Relaxed structures from a DFT study of the reaction Cl* + H* → HCl(g) (recombinative desorption) at the two atoms of one dimer (Si-Cl and Si-H) on otherwise H-covered Si(001)-2×1, with one P atom in the nearest like top site that isn't bonded to the site

They can include metastable forms and reference structures, such as a clean host or a free molecule. Learned potentials proposed many of the starting structures, and made any amorphous part.

A slab (ClH46PSi111), relaxed in r2SCAN+rVV10 with the first 64 atoms held:
159
Lattice="15.3748 0 0 0 15.3748 0 0 0 25" pbc="T T F"
H 1.922 0.789 6
H 5.766 0.789 6
H 9.609 0.789 6
H 13.453 0.789 6
H 1.922 3.055 6
H 5.766 3.055 6
H 9.609 3.055 6
H 13.453 3.055 6
H 1.922 4.633 6
H 5.766 4.633 6
H 9.609 4.633 6
H 13.453 4.633 6
H 1.922 6.899 6
H 5.766 6.899 6
H 9.609 6.899 6
H 13.453 6.899 6
H 1.922 8.476 6
H 5.766 8.476 6
H 9.609 8.476 6
H 13.453 8.476 6
H 1.922 10.742 6
H 5.766 10.742 6
H 9.609 10.742 6
H 13.453 10.742 6
H 1.922 12.32 6
H 5.766 12.32 6
H 9.609 12.32 6
H 13.453 12.32 6
H 1.922 14.586 6
H 5.766 14.586 6
H 9.609 14.586 6
H 13.453 14.586 6
Si 1.922 1.922 6.968
Si 5.766 1.922 6.968
Si 9.609 1.922 6.968
Si 13.453 1.922 6.968
Si 1.922 5.766 6.968
Si 5.766 5.766 6.968
Si 9.609 5.766 6.968
Si 13.453 5.766 6.968
Si 1.922 9.609 6.968
Si 5.766 9.609 6.968
Si 9.609 9.609 6.968
Si 13.453 9.609 6.968
Si 1.922 13.453 6.968
Si 5.766 13.453 6.968
Si 9.609 13.453 6.968
Si 13.453 13.453 6.968
Si 0 1.922 8.327
Si 3.844 1.922 8.327
Si 7.687 1.922 8.327
Si 11.531 1.922 8.327
Si 0 5.766 8.327
Si 3.844 5.766 8.327
Si 7.687 5.766 8.327
Si 11.531 5.766 8.327
Si 0 9.609 8.327
Si 3.844 9.609 8.327
Si 7.687 9.609 8.327
Si 11.531 9.609 8.327
Si 0 13.453 8.327
Si 3.844 13.453 8.327
Si 7.687 13.453 8.327
Si 11.531 13.453 8.327
Si 3.881 0.003 9.69
Si 7.651 -0.001 9.682
Si 15.34 0.001 9.688
Si 3.871 3.843 9.679
Si 7.652 3.844 9.68
Si 11.571 3.844 9.676
Si 15.343 3.844 9.685
Si 3.88 7.684 9.689
Si 7.651 7.688 9.682
Si 11.57 7.689 9.681
Si 15.341 7.686 9.688
Si 3.875 11.532 9.684
Si 7.653 11.531 9.685
Si 11.561 11.531 9.687
Si 15.34 11.531 9.685
Si 11.568 15.373 9.682
Si 9.615 3.845 10.937
Si 9.61 7.701 10.942
Si 9.609 15.361 10.945
Si 1.923 0.002 10.96
Si 1.921 3.844 10.961
Si 1.923 7.686 10.961
Si 1.92 11.531 10.959
Si 9.605 11.531 10.965
Si 5.774 0.009 11.139
Si 13.449 0.004 11.134
Si 5.758 3.842 11.115
Si 13.453 3.844 11.125
Si 5.773 7.678 11.138
Si 13.451 7.684 11.134
Si 5.764 11.533 11.126
Si 13.45 11.531 11.129
Si 9.614 1.917 12.236
Si 9.618 5.775 12.237
Si 1.923 1.923 12.278
Si 1.924 5.764 12.279
Si 1.921 9.609 12.275
Si 9.61 9.605 12.277
Si 1.92 13.453 12.275
Si 9.604 13.454 12.28
Si 5.775 1.944 12.541
Si 13.443 1.931 12.536
Si 5.771 5.742 12.537
Si 13.446 5.755 12.536
Si 5.759 9.608 12.525
Si 13.452 9.609 12.532
Si 5.765 13.455 12.53
Si 13.448 13.454 12.533
Si 7.839 2.004 13.745
Si 7.833 5.671 13.738
Si 0.106 1.924 13.771
Si 3.736 1.927 13.774
Si 11.392 1.924 13.759
Si 0.108 5.763 13.772
Si 3.736 5.76 13.777
Si 11.396 5.763 13.761
Si 0.11 9.608 13.769
Si 3.732 9.608 13.771
Si 7.788 9.597 13.761
Si 11.42 9.607 13.775
Si 0.108 13.453 13.769
Si 3.732 13.453 13.768
Si 7.792 13.472 13.775
Si 11.415 13.456 13.774
Si 10.653 3.844 14.927
Si 8.394 7.637 14.948
Si 0.718 0.001 14.988
Si 3.127 0.001 14.988
Si 10.798 0.007 14.988
Si 8.391 0.051 14.982
Si 0.715 3.843 14.994
Si 3.122 3.843 14.999
Si 0.72 7.686 14.988
Si 3.13 7.686 14.993
Si 10.806 7.681 14.986
Si 0.718 11.531 14.988
Si 3.126 11.531 14.989
Si 8.398 11.529 14.991
Si 10.806 11.53 14.991
P 8.314 3.843 15.054
H 11.108 3.844 16.347
H 0.183 0 16.382
H 3.66 -0.001 16.383
H 11.339 0.023 16.379
H 7.853 0.052 16.374
H 0.173 3.843 16.385
H 3.658 3.843 16.392
H 0.184 7.687 16.382
H 3.661 7.69 16.387
H 11.307 7.667 16.391
H 0.182 11.53 16.382
H 3.662 11.532 16.382
H 7.862 11.522 16.383
H 11.34 11.53 16.384
Cl 7.613 7.642 16.878

A slab (H45PSi111), relaxed in r2SCAN+rVV10 with the first 64 atoms held:
157
Lattice="15.3748 0 0 0 15.3748 0 0 0 25" pbc="T T F"
H 1.922 0.789 6
H 5.766 0.789 6
H 9.609 0.789 6
H 13.453 0.789 6
H 1.922 3.055 6
H 5.766 3.055 6
H 9.609 3.055 6
H 13.453 3.055 6
H 1.922 4.633 6
H 5.766 4.633 6
H 9.609 4.633 6
H 13.453 4.633 6
H 1.922 6.899 6
H 5.766 6.899 6
H 9.609 6.899 6
H 13.453 6.899 6
H 1.922 8.476 6
H 5.766 8.476 6
H 9.609 8.476 6
H 13.453 8.476 6
H 1.922 10.742 6
H 5.766 10.742 6
H 9.609 10.742 6
H 13.453 10.742 6
H 1.922 12.32 6
H 5.766 12.32 6
H 9.609 12.32 6
H 13.453 12.32 6
H 1.922 14.586 6
H 5.766 14.586 6
H 9.609 14.586 6
H 13.453 14.586 6
Si 1.922 1.922 6.968
Si 5.766 1.922 6.968
Si 9.609 1.922 6.968
Si 13.453 1.922 6.968
Si 1.922 5.766 6.968
Si 5.766 5.766 6.968
Si 9.609 5.766 6.968
Si 13.453 5.766 6.968
Si 1.922 9.609 6.968
Si 5.766 9.609 6.968
Si 9.609 9.609 6.968
Si 13.453 9.609 6.968
Si 1.922 13.453 6.968
Si 5.766 13.453 6.968
Si 9.609 13.453 6.968
Si 13.453 13.453 6.968
Si 0 1.922 8.327
Si 3.844 1.922 8.327
Si 7.687 1.922 8.327
Si 11.531 1.922 8.327
Si 0 5.766 8.327
Si 3.844 5.766 8.327
Si 7.687 5.766 8.327
Si 11.531 5.766 8.327
Si 0 9.609 8.327
Si 3.844 9.609 8.327
Si 7.687 9.609 8.327
Si 11.531 9.609 8.327
Si 0 13.453 8.327
Si 3.844 13.453 8.327
Si 7.687 13.453 8.327
Si 11.531 13.453 8.327
Si 3.88 0.003 9.689
Si 7.651 -0.001 9.681
Si 15.341 0.002 9.687
Si 3.871 3.843 9.68
Si 7.649 3.842 9.674
Si 11.574 3.842 9.671
Si 15.343 3.844 9.685
Si 3.884 7.684 9.693
Si 7.658 7.688 9.689
Si 11.561 7.689 9.688
Si 15.338 7.686 9.69
Si 3.875 11.531 9.685
Si 7.651 11.533 9.68
Si 11.563 11.533 9.683
Si 15.34 11.531 9.685
Si 11.567 15.373 9.681
Si 9.615 3.836 10.92
Si 9.605 11.539 10.95
Si 9.609 15.361 10.943
Si 1.923 0.002 10.96
Si 1.921 3.844 10.961
Si 1.923 7.686 10.961
Si 9.609 7.7 10.97
Si 1.92 11.531 10.959
Si 5.773 0.009 11.137
Si 13.449 0.004 11.132
Si 5.759 3.842 11.116
Si 13.453 3.842 11.124
Si 5.778 7.678 11.145
Si 13.445 7.684 11.139
Si 5.765 11.533 11.126
Si 13.45 11.533 11.128
Si 9.614 1.917 12.228
Si 9.617 5.752 12.241
Si 1.922 1.923 12.278
Si 1.923 5.764 12.279
Si 1.92 9.609 12.275
Si 9.604 9.627 12.283
Si 1.92 13.453 12.275
Si 9.604 13.454 12.272
Si 5.775 1.943 12.539
Si 13.444 1.931 12.535
Si 5.773 5.739 12.545
Si 13.448 5.752 12.54
Si 5.761 9.612 12.533
Si 13.453 9.613 12.536
Si 5.764 13.456 12.529
Si 13.449 13.455 12.532
Si 7.84 1.997 13.74
Si 0.107 1.924 13.771
Si 3.736 1.927 13.774
Si 11.39 1.919 13.752
Si 7.836 5.645 13.75
Si 11.399 5.729 13.767
Si 0.109 5.762 13.774
Si 3.735 5.759 13.777
Si 0.11 9.61 13.772
Si 3.73 9.61 13.771
Si 7.786 9.624 13.781
Si 11.422 9.643 13.779
Si 0.108 13.454 13.769
Si 3.733 13.454 13.768
Si 7.794 13.479 13.769
Si 11.414 13.461 13.769
Si 8.442 7.638 14.849
Si 10.737 7.684 14.849
Si 10.651 3.82 14.941
Si 0.717 0.001 14.988
Si 3.127 0.001 14.988
Si 10.798 0.007 14.982
Si 8.393 0.051 14.976
Si 0.715 3.842 14.996
Si 3.122 3.842 15
Si 0.718 7.686 14.99
Si 3.127 7.686 14.99
Si 0.717 11.533 14.99
Si 3.125 11.533 14.99
Si 8.398 11.555 15.004
Si 10.805 11.554 15.007
P 8.313 3.82 15.066
H 0.184 0 16.383
H 11.342 0.023 16.372
H 7.852 0.053 16.367
H 0.175 3.842 16.387
H 3.658 3.842 16.392
H 11.108 3.816 16.36
H 0.184 7.686 16.384
H 3.66 7.69 16.385
H 0.182 11.532 16.384
H 3.662 11.533 16.383
H 7.862 11.559 16.397
H 11.344 11.558 16.398
H 3.66 15.372 16.383

A slab (H45PSi111), relaxed in r2SCAN+rVV10 with the first 64 atoms held:
157
Lattice="15.3748 0 0 0 15.3748 0 0 0 25" pbc="T T F"
H 1.922 0.789 6
H 5.766 0.789 6
H 9.609 0.789 6
H 13.453 0.789 6
H 1.922 3.055 6
H 5.766 3.055 6
H 9.609 3.055 6
H 13.453 3.055 6
H 1.922 4.633 6
H 5.766 4.633 6
H 9.609 4.633 6
H 13.453 4.633 6
H 1.922 6.899 6
H 5.766 6.899 6
H 9.609 6.899 6
H 13.453 6.899 6
H 1.922 8.476 6
H 5.766 8.476 6
H 9.609 8.476 6
H 13.453 8.476 6
H 1.922 10.742 6
H 5.766 10.742 6
H 9.609 10.742 6
H 13.453 10.742 6
H 1.922 12.32 6
H 5.766 12.32 6
H 9.609 12.32 6
H 13.453 12.32 6
H 1.922 14.586 6
H 5.766 14.586 6
H 9.609 14.586 6
H 13.453 14.586 6
Si 1.922 1.922 6.968
Si 5.766 1.922 6.968
Si 9.609 1.922 6.968
Si 13.453 1.922 6.968
Si 1.922 5.766 6.968
Si 5.766 5.766 6.968
Si 9.609 5.766 6.968
Si 13.453 5.766 6.968
Si 1.922 9.609 6.968
Si 5.766 9.609 6.968
Si 9.609 9.609 6.968
Si 13.453 9.609 6.968
Si 1.922 13.453 6.968
Si 5.766 13.453 6.968
Si 9.609 13.453 6.968
Si 13.453 13.453 6.968
Si 0 1.922 8.327
Si 3.844 1.922 8.327
Si 7.687 1.922 8.327
Si 11.531 1.922 8.327
Si 0 5.766 8.327
Si 3.844 5.766 8.327
Si 7.687 5.766 8.327
Si 11.531 5.766 8.327
Si 0 9.609 8.327
Si 3.844 9.609 8.327
Si 7.687 9.609 8.327
Si 11.531 9.609 8.327
Si 0 13.453 8.327
Si 3.844 13.453 8.327
Si 7.687 13.453 8.327
Si 11.531 13.453 8.327
Si 3.882 0.003 9.691
Si 7.653 -0.001 9.682
Si 15.343 0.001 9.686
Si 3.868 3.844 9.681
Si 7.644 3.841 9.672
Si 11.571 3.844 9.674
Si 15.337 3.845 9.688
Si 3.883 7.683 9.692
Si 7.66 7.688 9.687
Si 11.572 7.689 9.685
Si 15.339 7.686 9.69
Si 3.873 11.531 9.685
Si 7.648 11.534 9.679
Si 11.563 11.532 9.684
Si 15.336 11.53 9.688
Si 11.569 15.373 9.681
Si 9.605 3.836 10.919
Si 9.601 11.544 10.946
Si 9.611 15.362 10.944
Si 1.924 0.001 10.96
Si 1.918 3.844 10.961
Si 1.923 7.685 10.961
Si 9.617 7.704 10.958
Si 1.919 11.53 10.959
Si 5.776 0.007 11.14
Si 13.453 0.004 11.13
Si 5.757 3.839 11.115
Si 13.447 3.85 11.134
Si 5.781 7.676 11.14
Si 13.452 7.683 11.143
Si 5.764 11.533 11.125
Si 13.447 11.526 11.136
Si 9.619 1.919 12.229
Si 9.642 5.758 12.234
Si 1.924 1.923 12.278
Si 1.921 5.764 12.279
Si 1.92 9.608 12.276
Si 9.634 9.629 12.272
Si 1.922 13.453 12.275
Si 9.609 13.455 12.274
Si 5.778 1.942 12.543
Si 13.446 1.93 12.532
Si 5.771 5.739 12.541
Si 5.761 9.608 12.526
Si 13.44 9.605 12.548
Si 5.768 13.453 12.533
Si 13.452 13.455 12.528
Si 13.432 5.76 12.556
Si 7.847 1.994 13.742
Si 7.835 5.62 13.747
Si 0.107 1.924 13.771
Si 3.737 1.926 13.774
Si 11.397 1.924 13.75
Si 0.106 5.765 13.775
Si 3.734 5.758 13.778
Si 11.382 5.803 13.796
Si 0.108 9.606 13.771
Si 3.733 9.609 13.77
Si 7.792 9.637 13.766
Si 11.41 9.569 13.802
Si 0.109 13.453 13.768
Si 3.734 13.453 13.768
Si 7.8 13.473 13.773
Si 11.421 13.455 13.767
Si 8.727 7.636 14.553
Si 10.685 3.844 14.929
Si 0.718 0 14.987
Si 3.128 0 14.988
Si 8.402 0.047 14.98
Si 10.808 0.007 14.979
Si 0.714 3.843 14.994
Si 3.121 3.841 15
Si 0.722 7.686 14.992
Si 3.13 7.686 14.991
Si 0.717 11.53 14.988
Si 3.126 11.532 14.989
Si 8.435 11.55 15.002
Si 10.841 11.527 14.989
P 8.34 3.817 15.068
Si 10.934 7.683 15.166
H 0.185 -0.001 16.382
H 11.35 0.024 16.37
H 7.861 0.052 16.371
H 0.176 3.84 16.387
H 3.658 3.842 16.392
H 11.126 3.819 16.353
H 0.192 7.687 16.388
H 3.669 7.689 16.383
H 0.185 11.532 16.383
H 3.663 11.532 16.382
H 7.886 11.53 16.389
H 11.361 11.549 16.388
H 3.661 15.373 16.382

A slab (H45PSi111), relaxed in r2SCAN+rVV10 with the first 64 atoms held:
157
Lattice="15.3748 0 0 0 15.3748 0 0 0 25" pbc="T T F"
H 1.922 0.789 6
H 5.766 0.789 6
H 9.609 0.789 6
H 13.453 0.789 6
H 1.922 3.055 6
H 5.766 3.055 6
H 9.609 3.055 6
H 13.453 3.055 6
H 1.922 4.633 6
H 5.766 4.633 6
H 9.609 4.633 6
H 13.453 4.633 6
H 1.922 6.899 6
H 5.766 6.899 6
H 9.609 6.899 6
H 13.453 6.899 6
H 1.922 8.476 6
H 5.766 8.476 6
H 9.609 8.476 6
H 13.453 8.476 6
H 1.922 10.742 6
H 5.766 10.742 6
H 9.609 10.742 6
H 13.453 10.742 6
H 1.922 12.32 6
H 5.766 12.32 6
H 9.609 12.32 6
H 13.453 12.32 6
H 1.922 14.586 6
H 5.766 14.586 6
H 9.609 14.586 6
H 13.453 14.586 6
Si 1.922 1.922 6.968
Si 5.766 1.922 6.968
Si 9.609 1.922 6.968
Si 13.453 1.922 6.968
Si 1.922 5.766 6.968
Si 5.766 5.766 6.968
Si 9.609 5.766 6.968
Si 13.453 5.766 6.968
Si 1.922 9.609 6.968
Si 5.766 9.609 6.968
Si 9.609 9.609 6.968
Si 13.453 9.609 6.968
Si 1.922 13.453 6.968
Si 5.766 13.453 6.968
Si 9.609 13.453 6.968
Si 13.453 13.453 6.968
Si 0 1.922 8.327
Si 3.844 1.922 8.327
Si 7.687 1.922 8.327
Si 11.531 1.922 8.327
Si 0 5.766 8.327
Si 3.844 5.766 8.327
Si 7.687 5.766 8.327
Si 11.531 5.766 8.327
Si 0 9.609 8.327
Si 3.844 9.609 8.327
Si 7.687 9.609 8.327
Si 11.531 9.609 8.327
Si 0 13.453 8.327
Si 3.844 13.453 8.327
Si 7.687 13.453 8.327
Si 11.531 13.453 8.327
Si 3.879 0.003 9.689
Si 7.65 -0.001 9.682
Si 15.338 0.002 9.689
Si 3.876 3.845 9.683
Si 7.65 3.843 9.677
Si 11.578 3.841 9.668
Si 15.347 3.843 9.684
Si 3.882 7.684 9.691
Si 7.648 7.688 9.686
Si 11.557 7.689 9.687
Si 15.34 7.686 9.689
Si 3.88 11.53 9.687
Si 7.652 11.531 9.683
Si 11.567 11.533 9.68
Si 15.343 11.531 9.685
Si 11.566 15.373 9.682
Si 9.623 3.83 10.917
Si 9.612 11.542 10.947
Si 9.607 15.36 10.946
Si 1.921 0.002 10.96
Si 1.924 3.844 10.961
Si 1.922 7.686 10.961
Si 9.6 7.698 10.962
Si 1.923 11.531 10.959
Si 5.77 0.01 11.136
Si 13.446 0.004 11.136
Si 13.455 3.84 11.122
Si 5.763 3.85 11.124
Si 5.771 7.679 11.147
Si 13.443 7.684 11.131
Si 5.769 11.526 11.135
Si 13.451 11.536 11.126
Si 9.611 1.916 12.231
Si 9.588 5.746 12.234
Si 1.921 1.923 12.278
Si 1.924 5.765 12.279
Si 1.92 9.609 12.275
Si 9.573 9.626 12.276
Si 1.918 13.453 12.275
Si 9.6 13.453 12.275
Si 5.773 1.944 12.537
Si 13.44 1.932 12.54
Si 13.451 5.755 12.53
Si 5.772 9.604 12.547
Si 13.454 9.61 12.527
Si 5.762 13.456 12.527
Si 13.445 13.454 12.537
Si 5.783 5.749 12.556
Si 7.834 2.006 13.739
Si 0.105 1.924 13.771
Si 3.735 1.928 13.773
Si 11.384 1.922 13.759
Si 7.845 5.721 13.776
Si 11.401 5.709 13.754
Si 0.108 5.762 13.773
Si 3.736 5.763 13.777
Si 0.109 9.611 13.771
Si 3.731 9.607 13.771
Si 7.795 9.554 13.808
Si 11.422 9.662 13.77
Si 0.106 13.454 13.77
Si 3.731 13.454 13.767
Si 7.787 13.474 13.769
Si 11.407 13.458 13.774
Si 10.461 7.684 14.53
Si 10.615 3.822 14.942
Si 0.717 0.001 14.988
Si 3.126 0.002 14.987
Si 10.789 0.007 14.986
Si 8.383 0.052 14.973
Si 0.715 3.842 14.995
Si 3.121 3.845 14.998
Si 0.712 7.687 14.99
Si 3.121 7.687 14.992
Si 0.717 11.533 14.99
Si 3.125 11.531 14.988
Si 8.361 11.529 14.992
Si 10.766 11.554 15.007
P 8.288 3.842 15.053
Si 8.261 7.633 15.149
H 0.182 0.001 16.382
H 3.658 -0.001 16.382
H 11.331 0.022 16.377
H 7.843 0.054 16.365
H 0.172 3.843 16.386
H 3.654 3.842 16.392
H 11.091 3.845 16.354
H 0.173 7.687 16.382
H 3.651 7.69 16.387
H 0.18 11.532 16.383
H 3.659 11.534 16.382
H 11.319 11.534 16.393
H 7.844 11.552 16.393
